Relaxed surfaces of CsC8 (P6222)

Miller indices refer to the conventional cell with roughly a = 5.0 Å, c = 17.8 Å. A slab's termination, or an adsorbate's site, needn't be the most stable one. Unless it was free, the lattice is the bulk crystal's, which may come from another functional.

A (0001) slab (48 C and 6 Cs atoms), relaxed in r2SCAN with the first 37 atoms held:
54
Lattice="4.9486 0 0 0 8.5712 0 0 0 34.3657" pbc="T T F"
Cs 3.711 6.428 6.966
C 3.711 0.715 9.912
C 0 1.429 9.938
C 2.474 1.429 9.938
C 0 2.856 9.938
C 2.474 2.856 9.938
C 3.711 3.57 9.912
C 1.237 5.001 9.912
C 0 5.715 9.938
C 2.474 5.715 9.938
C 0 7.142 9.938
C 2.474 7.142 9.938
C 1.237 7.856 9.912
C 1.237 0.715 9.963
C 1.237 3.57 9.963
C 3.711 5.001 9.963
C 3.711 7.856 9.963
Cs 3.711 2.143 12.935
Cs 1.237 6.428 12.935
C 1.238 0.714 15.907
C 3.711 0.715 15.933
C 2.475 1.428 15.933
C 4.948 2.857 15.933
C 1.236 3.572 15.907
C 3.712 3.571 15.933
C 1.237 5 15.933
C 3.712 4.999 15.907
C 0.001 5.714 15.933
C 2.474 7.143 15.933
C 1.238 7.857 15.933
C 3.711 7.857 15.907
C 4.948 1.429 15.959
C 2.475 2.857 15.959
C 2.473 5.715 15.959
C 0.001 7.142 15.959
Cs 2.474 0 18.93
Cs 0 4.286 18.93
C 1.238 0.711 21.94
C 0 1.428 21.913
C 2.475 1.427 21.941
C 2.475 2.858 21.913
C 4.947 2.859 21.941
C 1.236 3.575 21.94
C 2.475 5.716 21.946
C 4.948 7.141 21.946
C 3.711 0.711 21.961
C 3.712 3.575 21.961
C 1.236 5.002 21.966
C 3.712 5.002 21.964
C 4.948 5.715 21.967
C 2.475 7.142 21.967
C 1.238 7.855 21.966
C 3.711 7.855 21.964
Cs 1.237 2.143 24.909

A (0001) slab with O added as an adsorbate (96 C, 12 Cs and 1 O atoms), relaxed in r2SCAN with the first 74 atoms held:
109
Lattice="4.9486 8.5712 0 -4.9486 8.5712 0 0 0 34.3657" pbc="T T F"
Cs -1.237 6.428 6.966
Cs 3.711 6.428 6.966
C 0 1.429 9.938
C 0 2.856 9.938
C -1.237 3.57 9.912
C 1.237 5.001 9.912
C -2.474 5.715 9.938
C 0 5.715 9.938
C 2.474 5.715 9.938
C -2.474 7.142 9.938
C 0 7.142 9.938
C 2.474 7.142 9.938
C -3.711 7.856 9.912
C 1.237 7.856 9.912
C -1.237 9.286 9.912
C 3.711 9.286 9.912
C -2.474 10 9.938
C 0 10 9.938
C 2.474 10 9.938
C -2.474 11.427 9.938
C 0 11.428 9.938
C 2.474 11.427 9.938
C -1.237 12.142 9.912
C 1.237 13.572 9.912
C 0 14.286 9.938
C 0 15.713 9.938
C 1.237 3.57 9.963
C -1.237 5.001 9.963
C -1.237 7.856 9.963
C 3.711 7.856 9.963
C -3.711 9.286 9.963
C 1.237 9.286 9.963
C 1.237 12.142 9.963
C -1.237 13.572 9.963
Cs -1.237 2.143 12.935
Cs -3.711 6.428 12.935
Cs 1.237 6.428 12.935
Cs -1.237 10.714 12.935
C -0.001 2.857 15.933
C -1.237 3.571 15.933
C 1.236 3.572 15.907
C -1.236 4.999 15.907
C 1.237 5 15.933
C 0.001 5.714 15.933
C -2.475 7.143 15.933
C 2.474 7.143 15.933
C -3.711 7.857 15.933
C -1.238 7.857 15.907
C 1.238 7.857 15.933
C 3.711 7.857 15.907
C -3.711 9.285 15.907
C -1.238 9.286 15.933
C 1.238 9.285 15.907
C 3.711 9.286 15.933
C -2.474 9.999 15.933
C 2.475 9.999 15.933
C -0.001 11.429 15.933
C -1.237 12.142 15.933
C 1.236 12.143 15.907
C -1.236 13.571 15.907
C 1.237 13.571 15.933
C 0.001 14.285 15.933
C -0.001 1.429 15.959
C -2.475 5.715 15.959
C 2.473 5.715 15.959
C 0.001 7.142 15.959
C -0.001 10 15.959
C -2.473 11.428 15.959
C 2.475 11.428 15.959
C 0.001 15.713 15.959
Cs 0 4.286 18.93
Cs -2.474 8.571 18.93
Cs 2.474 8.571 18.93
Cs 0 12.857 18.93
C 0 1.428 21.976
C 0 2.858 21.995
C -1.237 3.572 22
C 1.238 3.572 21.996
C -1.237 5.001 22.003
C 1.237 5 22.003
C -2.474 5.715 21.985
C 0 5.714 22.004
C 2.475 5.714 21.987
C -2.474 7.144 22.002
C 0 7.143 21.987
C 2.474 7.142 22.004
C -3.71 7.856 22.001
C -1.237 7.858 21.999
C 1.237 7.856 22.003
C 3.711 7.855 22.003
C -3.709 9.284 21.995
C -1.237 9.285 21.997
C 1.236 9.284 21.996
C 3.711 9.284 22
C -2.472 9.999 21.993
C -0.002 10 21.976
C 2.475 9.999 21.995
C -2.472 11.428 21.976
C -0.002 11.429 21.993
C 2.474 11.429 21.976
C -1.237 12.143 21.997
C 1.235 12.143 21.995
C -1.237 13.57 21.999
C 1.236 13.571 22.001
C -0.001 14.284 22.002
C 0 15.713 21.985
Cs -3.612 10.69 25.347
Cs 1.137 10.739 25.347
O -1.237 10.715 25.361

A (0001) slab with O added as an adsorbate (96 C, 12 Cs and 1 O atoms), relaxed in r2SCAN with the first 74 atoms held:
109
Lattice="4.9486 8.5712 0 -4.9486 8.5712 0 0 0 34.3657" pbc="T T F"
Cs 1.237 2.143 6.967
Cs 1.237 10.714 6.967
C 0.001 2.857 9.938
C -1.236 3.572 9.912
C 1.237 3.571 9.938
C -1.237 5 9.938
C 1.236 4.999 9.912
C -0.001 5.714 9.938
C -2.474 7.143 9.938
C 2.475 7.143 9.938
C -3.711 7.857 9.912
C -1.238 7.857 9.938
C 1.238 7.857 9.912
C 3.711 7.857 9.938
C -3.711 9.286 9.938
C -1.238 9.285 9.912
C 1.238 9.286 9.938
C 3.711 9.285 9.912
C -2.475 9.999 9.938
C 2.474 9.999 9.938
C 0.001 11.429 9.938
C -1.236 12.143 9.912
C 1.237 12.142 9.938
C -1.237 13.571 9.938
C 1.236 13.571 9.912
C -0.001 14.285 9.938
C 0.001 1.429 9.963
C -2.473 5.715 9.963
C 2.475 5.715 9.963
C -0.001 7.142 9.963
C 0.001 10 9.963
C -2.475 11.428 9.963
C 2.473 11.428 9.963
C -0.001 15.713 9.963
Cs 0 4.286 12.935
Cs -2.474 8.571 12.935
Cs 2.474 8.571 12.935
Cs 0 12.857 12.935
C -0.001 1.429 15.907
C -0.001 2.857 15.933
C -1.237 3.571 15.933
C 1.237 5 15.933
C -2.475 5.715 15.907
C 0.001 5.714 15.933
C 2.473 5.715 15.907
C -2.475 7.143 15.933
C 0.001 7.142 15.907
C 2.474 7.143 15.933
C -3.711 7.857 15.933
C 1.238 7.857 15.933
C -1.238 9.286 15.933
C 3.711 9.286 15.933
C -2.474 9.999 15.933
C -0.001 10 15.907
C 2.475 9.999 15.933
C -2.473 11.428 15.907
C -0.001 11.429 15.933
C 2.475 11.428 15.907
C -1.237 12.142 15.933
C 1.237 13.571 15.933
C 0.001 14.285 15.933
C 0.001 15.713 15.907
C 1.236 3.572 15.959
C -1.236 4.999 15.959
C -1.238 7.857 15.959
C 3.711 7.857 15.959
C -3.711 9.285 15.959
C 1.238 9.285 15.959
C 1.236 12.143 15.959
C -1.236 13.571 15.959
Cs -1.237 2.143 18.93
Cs -3.711 6.428 18.93
Cs 1.237 6.428 18.93
Cs -1.237 10.714 18.93
C 0 1.428 21.987
C 0 2.856 21.988
C -1.238 3.57 21.99
C 1.237 3.57 21.97
C -1.239 4.999 21.971
C 1.237 4.999 21.993
C -2.477 5.714 21.985
C 0.001 5.714 21.993
C 2.474 5.714 21.993
C -2.477 7.142 21.986
C 0 7.142 21.993
C 2.474 7.142 21.993
C -3.711 7.856 21.985
C -1.239 7.857 21.972
C 1.237 7.857 21.994
C 3.713 7.857 21.972
C -3.711 9.284 21.966
C -1.238 9.286 21.99
C 1.237 9.286 21.971
C 3.712 9.286 21.99
C -2.474 9.999 21.987
C 0 10 21.988
C 2.475 10 21.988
C -2.474 11.427 21.988
C 0 11.428 21.986
C 2.474 11.428 21.986
C -1.236 12.141 21.99
C 1.237 12.143 21.965
C -1.235 13.57 21.971
C 1.237 13.571 21.984
C 0.003 14.285 21.985
C 0.002 15.713 21.986
Cs -1.34 6.401 25.362
O 1.237 14.901 25.407
Cs -1.135 14.972 25.361

A (0001) slab (96 C and 12 Cs atoms), relaxed in r2SCAN with the first 74 atoms held:
108
Lattice="4.9486 8.5712 0 -4.9486 8.5712 0 0 0 34.3657" pbc="T T F"
Cs -1.237 6.428 6.966
Cs 3.711 6.428 6.966
C 0 1.429 9.938
C 0 2.856 9.938
C -1.237 3.57 9.912
C 1.237 5.001 9.912
C -2.474 5.715 9.938
C 0 5.715 9.938
C 2.474 5.715 9.938
C -2.474 7.142 9.938
C 0 7.142 9.938
C 2.474 7.142 9.938
C -3.711 7.856 9.912
C 1.237 7.856 9.912
C -1.237 9.286 9.912
C 3.711 9.286 9.912
C -2.474 10 9.938
C 0 10 9.938
C 2.474 10 9.938
C -2.474 11.427 9.938
C 0 11.428 9.938
C 2.474 11.427 9.938
C -1.237 12.142 9.912
C 1.237 13.572 9.912
C 0 14.286 9.938
C 0 15.713 9.938
C 1.237 3.57 9.963
C -1.237 5.001 9.963
C -1.237 7.856 9.963
C 3.711 7.856 9.963
C -3.711 9.286 9.963
C 1.237 9.286 9.963
C 1.237 12.142 9.963
C -1.237 13.572 9.963
Cs -1.237 2.143 12.935
Cs -3.711 6.428 12.935
Cs 1.237 6.428 12.935
Cs -1.237 10.714 12.935
C -0.001 2.857 15.933
C -1.237 3.571 15.933
C 1.236 3.572 15.907
C -1.236 4.999 15.907
C 1.237 5 15.933
C 0.001 5.714 15.933
C -2.475 7.143 15.933
C 2.474 7.143 15.933
C -3.711 7.857 15.933
C -1.238 7.857 15.907
C 1.238 7.857 15.933
C 3.711 7.857 15.907
C -3.711 9.285 15.907
C -1.238 9.286 15.933
C 1.238 9.285 15.907
C 3.711 9.286 15.933
C -2.474 9.999 15.933
C 2.475 9.999 15.933
C -0.001 11.429 15.933
C -1.237 12.142 15.933
C 1.236 12.143 15.907
C -1.236 13.571 15.907
C 1.237 13.571 15.933
C 0.001 14.285 15.933
C -0.001 1.429 15.959
C -2.475 5.715 15.959
C 2.473 5.715 15.959
C 0.001 7.142 15.959
C -0.001 10 15.959
C -2.473 11.428 15.959
C 2.475 11.428 15.959
C 0.001 15.713 15.959
Cs 0 4.286 18.93
Cs -2.474 8.571 18.93
Cs 2.474 8.571 18.93
Cs 0 12.857 18.93
C 0 1.426 21.903
C -0.002 2.86 21.933
C 1.237 3.575 21.932
C -2.473 5.715 21.942
C 2.475 5.715 21.943
C -0.001 7.142 21.943
C -3.711 9.282 21.931
C 1.237 9.282 21.933
C -2.472 9.997 21.933
C 0 9.998 21.904
C 2.476 9.997 21.933
C -2.475 11.43 21.904
C -0.002 11.431 21.933
C 2.474 11.43 21.903
C 1.237 12.146 21.931
C -0.001 15.712 21.942
C -1.236 3.574 21.953
C -1.238 5.003 21.959
C 1.236 5.002 21.961
C 0 5.715 21.964
C -2.474 7.142 21.963
C 2.475 7.142 21.964
C -3.71 7.854 21.961
C -1.236 7.854 21.959
C 1.239 7.854 21.961
C 3.712 7.854 21.959
C -1.238 9.283 21.954
C 3.711 9.283 21.953
C -1.236 12.145 21.954
C -1.238 13.574 21.959
C 1.236 13.573 21.961
C 0 14.286 21.963
Cs -3.713 10.699 24.875
Cs 1.239 10.729 24.875
